Relaxed point defects in Al2GeO5 (Cmcm)

Each is one defect in a periodic cell, named by the atoms that it adds and removes. Nearby atoms may have rearranged, and its site needn't be the most stable one. Unless it was free, the lattice is the bulk crystal's, which may come from another functional.

Al in place of one Ge atom (Al49Ge23O120, charge -1), loosely relaxed in r2SCAN:
192
Lattice="0 9.3388 9.4287 0 9.3388 -9.4287 -10.7398 9.3388 0" pbc="T T T"
O -1.791 11.086 -8.695
O -7.153 15.759 -8.695
O 0.001 8.87 -8.354
O -5.367 13.542 -8.352
Ge 0 7.607 -7.072
O -3.578 11.615 -7.072
O 0 11.61 -7.071
Ge -5.37 12.278 -7.072
Ge -1.788 12.28 -7.071
O -8.945 16.289 -7.072
O -5.352 16.283 -7.071
Ge -7.146 16.944 -7.071
O -3.584 8.871 -5.791
O 0.001 8.87 -5.789
O -8.947 13.548 -5.792
O -5.368 13.542 -5.791
O -1.783 13.54 -5.79
O -7.154 18.21 -5.79
O 0 6.42 -5.45
O -5.372 11.089 -5.447
O -1.791 11.086 -5.448
O -7.153 15.759 -5.448
O -3.573 15.758 -5.428
O -8.948 20.425 -5.449
Al -3.581 10.613 -5.295
Al 0.001 10.612 -5.296
Al -8.946 15.288 -5.293
Al -5.358 15.286 -5.296
Al -3.582 8.055 -4.132
Al 0 8.057 -4.126
Al -8.952 12.73 -4.135
Al -5.371 12.727 -4.134
Al -1.79 12.733 -4.133
Al -7.156 17.394 -4.132
Al -3.577 17.393 -4.137
Al -8.949 22.072 -4.134
O -1.793 7.582 -3.992
O -3.581 12.248 -3.986
O 0.001 12.25 -3.984
O -7.16 12.253 -3.981
O -8.946 16.921 -3.992
O -5.367 16.921 -3.984
O -3.58 9.798 -3.638
O 0.001 9.801 -3.643
O -8.946 14.473 -3.636
O -5.37 14.467 -3.638
O -1.802 14.469 -3.642
O -7.159 19.137 -3.638
O 0 7.049 -2.372
O -3.584 7.053 -2.365
Ge -7.16 11.061 -2.358
Ge -3.579 11.061 -2.356
Ge 0.001 11.059 -2.353
O -8.947 11.725 -2.354
O -5.369 11.724 -2.357
O -1.792 11.725 -2.36
Ge -5.37 15.731 -2.357
Ge -1.786 15.735 -2.366
O -7.155 16.392 -2.366
Ge -7.16 20.4 -2.356
O -8.947 21.064 -2.361
Ge -1.787 6.396 -2.348
Ge -8.953 15.735 -2.348
O -3.584 16.392 -2.348
O -1.802 5.13 -1.072
O -7.159 9.798 -1.076
O -3.588 9.799 -1.074
O -0.001 9.795 -1.084
O -8.937 14.469 -1.072
O -5.369 14.467 -1.076
O -1.793 14.473 -1.078
O -7.151 19.138 -1.074
O -3.58 19.137 -1.077
O -8.946 23.812 -1.078
O -1.795 7.595 -0.754
O -8.944 16.935 -0.756
O 0 2.911 -0.73
O -5.367 7.582 -0.729
O -7.158 12.247 -0.729
O -3.579 12.253 -0.733
O 0 12.26 -0.743
O -5.372 16.921 -0.729
O -1.792 16.921 -0.723
O -7.16 21.593 -0.734
Al -1.79 3.395 -0.581
Al -7.157 8.055 -0.582
Al -3.577 8.054 -0.577
Al -8.949 12.733 -0.581
Al -5.369 12.727 -0.58
Al -1.787 12.73 -0.579
Al -7.162 17.393 -0.577
Al -3.582 17.394 -0.583
Al 0 17.395 -0.588
Al -8.953 22.069 -0.58
Al -5.371 22.066 -0.581
Al 0 8.051 -0.522
Al 0 1.274 0.581
Al -5.358 5.948 0.582
Al -1.764 5.957 0.598
Al -7.159 10.613 0.581
Al -3.576 10.61 0.585
Al 0 10.576 0.59
Al -8.976 15.296 0.599
Al -5.381 15.286 0.582
Al -1.793 15.288 0.579
Al -7.164 19.949 0.584
Al -3.581 19.952 0.58
Al -8.946 24.627 0.578
O -3.573 6.42 0.715
O 0 6.432 0.675
O -8.949 11.086 0.734
O -5.368 11.089 0.732
O -1.79 11.099 0.728
O -7.167 15.759 0.714
O -3.586 15.759 0.734
O 0 15.759 0.735
O -8.95 20.438 0.726
O -5.372 20.429 0.732
O -1.784 4.202 1.076
O -7.154 8.871 1.077
O -3.578 8.87 1.079
O 0 8.881 1.092
O -8.956 13.541 1.075
O -5.371 13.542 1.076
O -1.792 13.548 1.077
O -7.162 18.21 1.079
O -3.585 18.211 1.076
O -8.948 22.887 1.076
O -1.78 6.932 2.357
Ge -3.537 7.596 2.357
Al 0 7.635 2.358
O -7.161 11.615 2.357
O -3.58 11.62 2.357
O 0 11.628 2.357
Ge -8.951 12.28 2.356
Ge -5.37 12.279 2.357
Ge -1.785 12.281 2.358
O -8.959 16.271 2.356
O -5.387 16.284 2.357
O -1.794 16.29 2.357
Ge -7.202 16.936 2.357
Ge -3.593 16.945 2.357
O -7.16 20.959 2.357
Ge -8.955 21.621 2.357
O -3.577 8.87 3.635
O 0 8.881 3.623
O -8.955 13.541 3.638
O -5.372 13.542 3.638
O -1.791 13.548 3.637
O -7.161 18.209 3.635
O 0 6.431 4.038
O -5.368 11.09 3.982
O -1.789 11.099 3.987
O -7.167 15.759 4
O -3.586 15.759 3.98
O -8.95 20.439 3.987
Al -1.764 5.956 4.115
Al -7.158 10.612 4.134
Al -3.576 10.61 4.13
Al 0.001 10.576 4.124
Al -8.976 15.295 4.116
Al -5.381 15.286 4.132
Al -1.793 15.288 4.136
Al -7.163 19.948 4.13
Al 0 8.052 5.237
Al -5.369 12.728 5.295
Al -1.786 12.73 5.294
Al -7.162 17.393 5.291
O -7.158 12.248 5.443
O -3.579 12.254 5.448
O -5.372 16.921 5.444
O -1.794 7.596 5.469
O 0 12.26 5.458
O -8.944 16.934 5.468
O -3.588 9.799 5.788
O 0.001 9.796 5.799
O -8.938 14.469 5.786
O -5.369 14.467 5.79
O -1.794 14.473 5.792
O -7.152 19.138 5.789
O 0 7.049 7.086
Ge -3.579 11.062 7.07
Ge 0.001 11.06 7.068
O -5.37 11.725 7.071
O -1.792 11.725 7.075
Ge -8.953 15.735 7.062
Ge -5.37 15.731 7.072
O -7.155 16.392 7.08
O 0 9.801 8.358
O -5.371 14.467 8.353
O -3.581 12.248 8.7
O -8.947 16.921 8.706
